Relaxed surfaces of Ti3Rh2Cd3 (P4/mmm)

Miller indices refer to the conventional cell with roughly a = 3.0 Å, c = 15.1 Å. A slab's termination, or an adsorbate's site, needn't be the most stable one. Unless it was free, the lattice is the bulk crystal's, which may come from another functional.

A (001) slab (6 Cd, 4 Rh and 6 Ti atoms, net moment 0.1 μB), relaxed in RPBE with the first 12 atoms held:
16
Lattice="3.0191 0 0 0 3.0191 0 0 0 44.4323" pbc="T T F"
Ti 0 0 12.029
Rh 1.51 1.51 13.801
Ti 0 0 15.395
Rh 1.51 1.51 16.989
Ti 0 0 18.762
Cd 1.51 1.51 20.992
Cd 0 0 23.441
Cd 1.51 1.51 25.89
Ti 0 0 28.12
Rh 1.51 1.51 29.892
Ti 0 0 31.486
Rh 1.51 1.51 33.08
Cd 0 0 7.187
Cd 1.51 1.51 9.815
Ti 0 0 34.835
Cd 1.51 1.51 36.984

A (001) slab with CO added as an adsorbate (1 C, 24 Cd, 1 O, 16 Rh and 24 Ti atoms, net moment 0.6 μB), relaxed in RPBE with the first 56 atoms held:
66
Lattice="6.0382 0 0 0 6.0382 0 0 0 44.4323" pbc="T T F"
Cd 0 0 5.937
Cd 3.019 0 5.937
Cd 0 3.019 5.937
Cd 3.019 3.019 5.937
Cd 1.51 1.51 8.565
Cd 4.529 1.51 8.565
Cd 1.51 4.529 8.565
Cd 4.529 4.529 8.565
Ti 0 0 10.779
Ti 3.019 0 10.779
Ti 0 3.019 10.779
Ti 3.019 3.019 10.779
Rh 1.51 1.51 12.551
Rh 4.529 1.51 12.551
Rh 1.51 4.529 12.551
Rh 4.529 4.529 12.551
Ti 0 0 14.145
Ti 3.019 0 14.145
Ti 0 3.019 14.145
Ti 3.019 3.019 14.145
Rh 1.51 1.51 15.739
Rh 4.529 1.51 15.739
Rh 1.51 4.529 15.739
Rh 4.529 4.529 15.739
Ti 0 0 17.512
Ti 3.019 0 17.512
Ti 0 3.019 17.512
Ti 3.019 3.019 17.512
Cd 1.51 1.51 19.742
Cd 4.529 1.51 19.742
Cd 1.51 4.529 19.742
Cd 4.529 4.529 19.742
Cd 0 0 22.191
Cd 3.019 0 22.191
Cd 0 3.019 22.191
Cd 3.019 3.019 22.191
Cd 1.51 1.51 24.64
Cd 4.529 1.51 24.64
Cd 1.51 4.529 24.64
Cd 4.529 4.529 24.64
Ti 0 0 26.87
Ti 3.019 0 26.87
Ti 0 3.019 26.87
Ti 3.019 3.019 26.87
Rh 1.51 1.51 28.642
Rh 4.529 1.51 28.642
Rh 1.51 4.529 28.642
Rh 4.529 4.529 28.642
Ti 0 0 30.236
Ti 3.019 0 30.236
Ti 0 3.019 30.236
Ti 3.019 3.019 30.236
Rh 1.51 1.51 31.83
Rh 4.529 1.51 31.83
Rh 1.51 4.529 31.83
Rh 4.529 4.529 31.83
Ti 0.012 3.032 33.581
Ti 3.007 3.032 33.581
Ti 0.012 6.026 33.58
Ti 3.007 6.026 33.58
Cd 1.51 1.509 35.675
Cd 4.529 1.509 35.673
Cd 4.529 4.529 35.675
Cd 1.51 4.527 35.79
C 1.51 4.535 38.131
O 1.51 4.532 39.282

A (001) slab with CO added as an adsorbate (1 C, 24 Cd, 1 O, 16 Rh and 24 Ti atoms, net moment 0.3 μB), relaxed in RPBE with the first 56 atoms held:
66
Lattice="6.0382 0 0 0 6.0382 0 0 0 44.4323" pbc="T T F"
Cd 0 0 5.937
Cd 3.019 0 5.937
Cd 0 3.019 5.937
Cd 3.019 3.019 5.937
Cd 1.51 1.51 8.565
Cd 4.529 1.51 8.565
Cd 1.51 4.529 8.565
Cd 4.529 4.529 8.565
Ti 0 0 10.779
Ti 3.019 0 10.779
Ti 0 3.019 10.779
Ti 3.019 3.019 10.779
Rh 1.51 1.51 12.551
Rh 4.529 1.51 12.551
Rh 1.51 4.529 12.551
Rh 4.529 4.529 12.551
Ti 0 0 14.145
Ti 3.019 0 14.145
Ti 0 3.019 14.145
Ti 3.019 3.019 14.145
Rh 1.51 1.51 15.739
Rh 4.529 1.51 15.739
Rh 1.51 4.529 15.739
Rh 4.529 4.529 15.739
Ti 0 0 17.512
Ti 3.019 0 17.512
Ti 0 3.019 17.512
Ti 3.019 3.019 17.512
Cd 1.51 1.51 19.742
Cd 4.529 1.51 19.742
Cd 1.51 4.529 19.742
Cd 4.529 4.529 19.742
Cd 0 0 22.191
Cd 3.019 0 22.191
Cd 0 3.019 22.191
Cd 3.019 3.019 22.191
Cd 1.51 1.51 24.64
Cd 4.529 1.51 24.64
Cd 1.51 4.529 24.64
Cd 4.529 4.529 24.64
Ti 0 0 26.87
Ti 3.019 0 26.87
Ti 0 3.019 26.87
Ti 3.019 3.019 26.87
Rh 1.51 1.51 28.642
Rh 4.529 1.51 28.642
Rh 1.51 4.529 28.642
Rh 4.529 4.529 28.642
Ti 0 0 30.236
Ti 3.019 0 30.236
Ti 0 3.019 30.236
Ti 3.019 3.019 30.236
Rh 1.51 1.51 31.83
Rh 4.529 1.51 31.83
Rh 1.51 4.529 31.83
Rh 4.529 4.529 31.83
Ti 0 0 33.586
Ti 3.019 0 33.586
Ti 0 3.019 33.586
Ti 3.019 3.019 33.585
Cd 1.51 1.51 35.736
Cd 4.529 1.51 35.736
Cd 1.51 4.529 35.736
Cd 4.529 4.529 35.736
C 4.672 0 40.494
O 3.725 0 41.129

A (001) slab with CO added as an adsorbate (1 C, 24 Cd, 1 O, 16 Rh and 24 Ti atoms, net moment 0.5 μB), relaxed in RPBE with the first 56 atoms held:
66
Lattice="6.0382 0 0 0 6.0382 0 0 0 44.4323" pbc="T T F"
Cd 1.51 1.51 6.198
Cd 4.529 1.51 6.198
Cd 1.51 4.529 6.198
Cd 4.529 4.529 6.198
Ti 0 0 8.348
Ti 3.019 0 8.348
Ti 0 3.019 8.348
Ti 3.019 3.019 8.348
Rh 1.51 1.51 10.102
Rh 4.529 1.51 10.102
Rh 1.51 4.529 10.102
Rh 4.529 4.529 10.102
Ti 0 0 11.696
Ti 3.019 0 11.696
Ti 0 3.019 11.696
Ti 3.019 3.019 11.696
Rh 1.51 1.51 13.29
Rh 4.529 1.51 13.29
Rh 1.51 4.529 13.29
Rh 4.529 4.529 13.29
Ti 0 0 15.062
Ti 3.019 0 15.062
Ti 0 3.019 15.062
Ti 3.019 3.019 15.062
Cd 1.51 1.51 17.292
Cd 4.529 1.51 17.292
Cd 1.51 4.529 17.292
Cd 4.529 4.529 17.292
Cd 0 0 19.742
Cd 3.019 0 19.742
Cd 0 3.019 19.742
Cd 3.019 3.019 19.742
Cd 1.51 1.51 22.191
Cd 4.529 1.51 22.191
Cd 1.51 4.529 22.191
Cd 4.529 4.529 22.191
Ti 0 0 24.421
Ti 3.019 0 24.421
Ti 0 3.019 24.421
Ti 3.019 3.019 24.421
Rh 1.51 1.51 26.193
Rh 4.529 1.51 26.193
Rh 1.51 4.529 26.193
Rh 4.529 4.529 26.193
Ti 0 0 27.787
Ti 3.019 0 27.787
Ti 0 3.019 27.787
Ti 3.019 3.019 27.787
Rh 1.51 1.51 29.381
Rh 4.529 1.51 29.381
Rh 1.51 4.529 29.381
Rh 4.529 4.529 29.381
Ti 0 0 31.153
Ti 3.019 0 31.153
Ti 0 3.019 31.153
Ti 3.019 3.019 31.153
Cd 1.501 1.51 33.361
Cd 4.537 1.51 33.361
Cd 1.502 4.529 33.361
Cd 4.536 4.529 33.361
Cd 3.016 0.001 35.852
Cd 3.019 3.02 35.853
Cd 6.036 1.513 36.39
Cd 6.036 4.532 36.42
C 0.111 0.323 41.042
O 0.796 1.146 41.435

A (001) slab (24 Cd, 16 Rh and 24 Ti atoms, net moment 0.5 μB), relaxed in RPBE with the first 56 atoms held:
64
Lattice="6.0382 0 0 0 6.0382 0 0 0 44.4323" pbc="T T F"
Cd 1.51 1.51 6.198
Cd 4.529 1.51 6.198
Cd 1.51 4.529 6.198
Cd 4.529 4.529 6.198
Ti 0 0 8.348
Ti 3.019 0 8.348
Ti 0 3.019 8.348
Ti 3.019 3.019 8.348
Rh 1.51 1.51 10.102
Rh 4.529 1.51 10.102
Rh 1.51 4.529 10.102
Rh 4.529 4.529 10.102
Ti 0 0 11.696
Ti 3.019 0 11.696
Ti 0 3.019 11.696
Ti 3.019 3.019 11.696
Rh 1.51 1.51 13.29
Rh 4.529 1.51 13.29
Rh 1.51 4.529 13.29
Rh 4.529 4.529 13.29
Ti 0 0 15.062
Ti 3.019 0 15.062
Ti 0 3.019 15.062
Ti 3.019 3.019 15.062
Cd 1.51 1.51 17.292
Cd 4.529 1.51 17.292
Cd 1.51 4.529 17.292
Cd 4.529 4.529 17.292
Cd 0 0 19.742
Cd 3.019 0 19.742
Cd 0 3.019 19.742
Cd 3.019 3.019 19.742
Cd 1.51 1.51 22.191
Cd 4.529 1.51 22.191
Cd 1.51 4.529 22.191
Cd 4.529 4.529 22.191
Ti 0 0 24.421
Ti 3.019 0 24.421
Ti 0 3.019 24.421
Ti 3.019 3.019 24.421
Rh 1.51 1.51 26.193
Rh 4.529 1.51 26.193
Rh 1.51 4.529 26.193
Rh 4.529 4.529 26.193
Ti 0 0 27.787
Ti 3.019 0 27.787
Ti 0 3.019 27.787
Ti 3.019 3.019 27.787
Rh 1.51 1.51 29.381
Rh 4.529 1.51 29.381
Rh 1.51 4.529 29.381
Rh 4.529 4.529 29.381
Ti 0 0 31.153
Ti 3.019 0 31.153
Ti 0 3.019 31.153
Ti 3.019 3.019 31.153
Cd 1.501 1.51 33.361
Cd 4.537 1.51 33.361
Cd 1.502 4.529 33.361
Cd 4.536 4.529 33.361
Cd 3.016 0.001 35.852
Cd 3.019 3.02 35.853
Cd 6.036 1.513 36.39
Cd 6.036 4.532 36.42

A (001) slab (24 Cd, 16 Rh and 24 Ti atoms, net moment 0.3 μB), relaxed in RPBE with the first 56 atoms held:
64
Lattice="6.0382 0 0 0 6.0382 0 0 0 44.4323" pbc="T T F"
Cd 0 0 5.937
Cd 3.019 0 5.937
Cd 0 3.019 5.937
Cd 3.019 3.019 5.937
Cd 1.51 1.51 8.565
Cd 4.529 1.51 8.565
Cd 1.51 4.529 8.565
Cd 4.529 4.529 8.565
Ti 0 0 10.779
Ti 3.019 0 10.779
Ti 0 3.019 10.779
Ti 3.019 3.019 10.779
Rh 1.51 1.51 12.551
Rh 4.529 1.51 12.551
Rh 1.51 4.529 12.551
Rh 4.529 4.529 12.551
Ti 0 0 14.145
Ti 3.019 0 14.145
Ti 0 3.019 14.145
Ti 3.019 3.019 14.145
Rh 1.51 1.51 15.739
Rh 4.529 1.51 15.739
Rh 1.51 4.529 15.739
Rh 4.529 4.529 15.739
Ti 0 0 17.512
Ti 3.019 0 17.512
Ti 0 3.019 17.512
Ti 3.019 3.019 17.512
Cd 1.51 1.51 19.742
Cd 4.529 1.51 19.742
Cd 1.51 4.529 19.742
Cd 4.529 4.529 19.742
Cd 0 0 22.191
Cd 3.019 0 22.191
Cd 0 3.019 22.191
Cd 3.019 3.019 22.191
Cd 1.51 1.51 24.64
Cd 4.529 1.51 24.64
Cd 1.51 4.529 24.64
Cd 4.529 4.529 24.64
Ti 0 0 26.87
Ti 3.019 0 26.87
Ti 0 3.019 26.87
Ti 3.019 3.019 26.87
Rh 1.51 1.51 28.642
Rh 4.529 1.51 28.642
Rh 1.51 4.529 28.642
Rh 4.529 4.529 28.642
Ti 0 0 30.236
Ti 3.019 0 30.236
Ti 0 3.019 30.236
Ti 3.019 3.019 30.236
Rh 1.51 1.51 31.83
Rh 4.529 1.51 31.83
Rh 1.51 4.529 31.83
Rh 4.529 4.529 31.83
Ti 0.003 3.022 33.587
Ti 3.016 3.022 33.587
Ti 0.003 6.035 33.585
Ti 3.016 6.035 33.585
Cd 1.51 1.506 35.726
Cd 4.529 1.508 35.721
Cd 4.529 4.53 35.726
Cd 1.51 4.533 35.75
